Relaxed crystal structures

Cu3GeO5 (P63/mmc), relaxed in r2SCAN:
{"group": "P6_3/mmc", "cell": {"a": 6.25, "c": 6.221}, "sites": [["Cu", "6h", 0.8137, 0.6274, 0.25], ["Ge", "2c", "1/3", "2/3", 0.25], ["O", "4f", "1/3", "2/3", 0.5561], ["O", "6h", 0.1674, 0.3348, 0.25]]}

Cu3GeO5 (P-1), relaxed in r2SCAN:
{"group": "P-1", "cell": {"a": 2.859, "b": 6.044, "c": 11.61, "alpha": 92.54, "beta": 89.59, "gamma": 79.45}, "sites": [["Cu", "1a", 0, 0, 0], ["Cu", "1c", 0, 0.5, 0], ["Cu", "2i", 0.8656, 0.6252, 0.4], ["Cu", "2i", 0.8102, 0.1294, 0.3893], ["Ge", "2i", 0.4148, 0.8063, 0.1987], ["O", "2i", 0.4189, 0.7122, 0.0387], ["O", "2i", 0.8513, 0.0053, 0.1629], ["O", "2i", 0.9781, 0.6092, 0.2346], ["O", "2i", 0.2256, 0.3311, 0.4354], ["O", "2i", 0.4053, 0.9086, 0.3575]]}

Cu3GeO5 (P2/c), relaxed in r2SCAN:
{"group": "P2/c", "cell": {"a": 4.145, "b": 4.102, "c": 24.079, "beta": 90.12}, "sites": [["Cu", "4g", 0.2478, 0.2481, 0.0002], ["Cu", "4g", 0.2508, 0.2407, 0.1967], ["Cu", "4g", 0.7565, 0.7406, 0.1968], ["Ge", "4g", 0.755, 0.2451, 0.0983], ["O", "4g", 0.994, 0.0053, 0.0534], ["O", "4g", 0.5199, 0.4818, 0.0524], ["O", "4g", 0.9951, 0.4836, 0.1435], ["O", "4g", 0.521, 0.0084, 0.1443], ["O", "2e", 0, 0.4863, 0.25], ["O", "2f", 0.5, 0.9849, 0.25]]}

Cu3GeO5 (P2/m), relaxed in r2SCAN:
{"group": "P2/m", "cell": {"a": 6.144, "b": 2.878, "c": 41.626, "beta": 90.27}, "sites": [["Cu", "2m", 0.0982, 0, 0.2031], ["Cu", "2m", 0.129, 0, 0.971], ["Cu", "2m", 0.1491, 0, 0.7392], ["Cu", "2m", 0.3555, 0, 0.1449], ["Cu", "2m", 0.3868, 0, 0.913], ["Cu", "2m", 0.3965, 0, 0.6794], ["Cu", "2n", 0.0989, 0.5, 0.3213], ["Cu", "2n", 0.1132, 0.5, 0.0869], ["Cu", "2n", 0.1443, 0.5, 0.855], ["Cu", "2n", 0.3467, 0.5, 0.2625], ["Cu", "2n", 0.3711, 0.5, 0.029], ["Cu", "2n", 0.4016, 0.5, 0.7972], ["Ge", "2m", 0.2479, 0, 0.5363], ["Ge", "2m", 0.2608, 0, 0.3858], ["Ge", "2n", 0.2452, 0.5, 0.6108], ["Ge", "2n", 0.251, 0.5, 0.4616], ["O", "2m", 0.051, 0, 0.1573], ["O", "2m", 0.0824, 0, 0.9252], ["O", "2m", 0.0872, 0, 0.6949], ["O", "2m", 0.1559, 0, 0.2483], ["O", "2m", 0.1754, 0, 0.0169], ["O", "2m", 0.2068, 0, 0.7844], ["O", "2m", 0.2325, 0, 0.5818], ["O", "2m", 0.2425, 0, 0.4323], ["O", "2m", 0.2576, 0, 0.4909], ["O", "2m", 0.2592, 0, 0.6392], ["O", "2m", 0.2899, 0, 0.3389], ["O", "2m", 0.3087, 0, 0.0991], ["O", "2m", 0.3399, 0, 0.8672], ["O", "2m", 0.4034, 0, 0.1906], ["O", "2m", 0.4333, 0, 0.9589], ["O", "2m", 0.4596, 0, 0.7243], ["O", "2n", 0.0536, 0.5, 0.5357], ["O", "2n", 0.062, 0.5, 0.3835], ["O", "2n", 0.4432, 0.5, 0.5382], ["O", "2n", 0.4498, 0.5, 0.3895]]}

Cu3GeO5 (P-1), relaxed in r2SCAN:
{"group": "P-1", "cell": {"a": 4.434, "b": 5.192, "c": 32.008, "alpha": 93.47, "beta": 90.34, "gamma": 90.92}, "sites": [["Ge", "1a", 0, 0, 0], ["Ge", "1e", 0.5, 0.5, 0], ["Ge", "2i", 0.005, 0.7346, 0.0757], ["Ge", "2i", 0.5063, 0.2177, 0.0755], ["Ge", "2i", 0.0252, 0.4299, 0.1463], ["Cu", "2i", 0.4991, 0.9277, 0.1529], ["O", "2i", 0.3081, 0.2226, 0.0229], ["O", "2i", 0.1913, 0.7201, 0.0225], ["O", "2i", 0.2926, 0.9597, 0.097], ["O", "2i", 0.7002, 0.5042, 0.0533], ["O", "2i", 0.22, 0.4555, 0.0983], ["O", "2i", 0.8032, 1.0045, 0.0523], ["O", "2i", 0.7011, 0.2311, 0.1315], ["O", "2i", 0.8252, 0.7203, 0.1307], ["O", "2i", 0.2555, 0.6705, 0.1834], ["O", "2i", 0.2013, 0.1907, 0.1811], ["Cu", "2i", 0.4824, 0.4248, 0.212], ["Cu", "2i", -0.0265, 0.9264, 0.209], ["Cu", "2i", -0.0114, 0.4304, 0.2688], ["Cu", "2i", 0.4886, 0.9297, 0.2689], ["Cu", "2i", 0.4915, 0.443, 0.3266], ["Cu", "2i", -0.0087, 0.9432, 0.3265], ["Cu", "2i", -0.0056, 0.4605, 0.3844], ["Cu", "2i", 0.4943, 0.9604, 0.3844], ["Cu", "2i", 0.4972, 0.4798, 0.4422], ["Cu", "2i", -0.0028, 0.9798, 0.4422], ["Cu", "1g", 0, 0.5, 0.5], ["Cu", "1f", 0.5, 0, 0.5], ["O", "2i", 0.7505, 0.6773, 0.2403], ["O", "2i", 0.723, 0.1762, 0.2395], ["O", "2i", 0.2468, 0.6864, 0.2984], ["O", "2i", 0.2334, 0.1856, 0.297], ["O", "2i", 0.7463, 0.7018, 0.3562], ["O", "2i", 0.7396, 0.2012, 0.3548], ["O", "2i", 0.2475, 0.7203, 0.414], ["O", "2i", 0.244, 0.2197, 0.4126], ["O", "2i", 0.7498, 0.7402, 0.4718], ["O", "2i", 0.7474, 0.2396, 0.4704]]}

Cu3GeO5 (Pmma), relaxed in r2SCAN:
{"group": "Pmma", "cell": {"a": 5.868, "b": 2.903, "c": 13.207}, "sites": [["Ge", "2e", 0.25, 0, 0.3724], ["O", "2f", 0.25, 0.5, 0.4468], ["O", "4i", 0.0116, 0, 0.2907], ["Cu", "4j", 0.0008, 0.5, 0.1939], ["O", "4i", -0.0054, 0, 0.0963], ["Cu", "2e", 0.25, 0, 0.0022]]}

Cu3GeO5 (P-1), relaxed in HSE06:
{"group": "P-1", "cell": {"a": 2.862, "b": 6.073, "c": 11.618, "alpha": 92.24, "beta": 89.43, "gamma": 79.16}, "sites": [["Cu", "1a", 0, 0, 0], ["Cu", "1c", 0, 0.5, 0], ["Cu", "2i", 0.864, 0.6248, 0.4], ["Cu", "2i", 0.7986, 0.1288, 0.3871], ["Ge", "2i", 0.4097, 0.805, 0.1985], ["O", "2i", 0.4173, 0.712, 0.0393], ["O", "2i", 0.8451, 0.0024, 0.1624], ["O", "2i", 0.9744, 0.6103, 0.2346], ["O", "2i", 0.2144, 0.3293, 0.435], ["O", "2i", 0.3958, 0.9065, 0.3564]]}

Cu3GeO5 (P2/m), relaxed in r2SCAN:
{"group": "P2/m", "cell": {"a": 6.114, "b": 2.875, "c": 21.144, "beta": 97.64}, "sites": [["Cu", "2m", 0.0117, 0, 0.2929], ["Cu", "2m", 0.2041, 0, 0.1735], ["Cu", "2m", 0.3984, 0, 0.0584], ["Cu", "2n", 0.1017, 0.5, 0.9424], ["Cu", "2n", 0.2981, 0.5, 0.8231], ["Cu", "2n", 0.4928, 0.5, 0.7064], ["Ge", "2m", 0.2759, 0, 0.5793], ["Ge", "2n", 0.2234, 0.5, 0.4297], ["O", "2m", 0.0924, 0, 0.7965], ["O", "2m", 0.1041, 0, 0.0838], ["O", "2m", 0.1816, 0, 0.3734], ["O", "2m", 0.2675, 0, 0.4881], ["O", "2m", 0.2842, 0, 0.6719], ["O", "2m", 0.3075, 0, 0.9676], ["O", "2m", 0.3064, 0, 0.2616], ["O", "2m", 0.4985, 0, 0.1482], ["O", "2n", 0.0823, 0.5, 0.5697], ["O", "2n", 0.4774, 0.5, 0.5852]]}
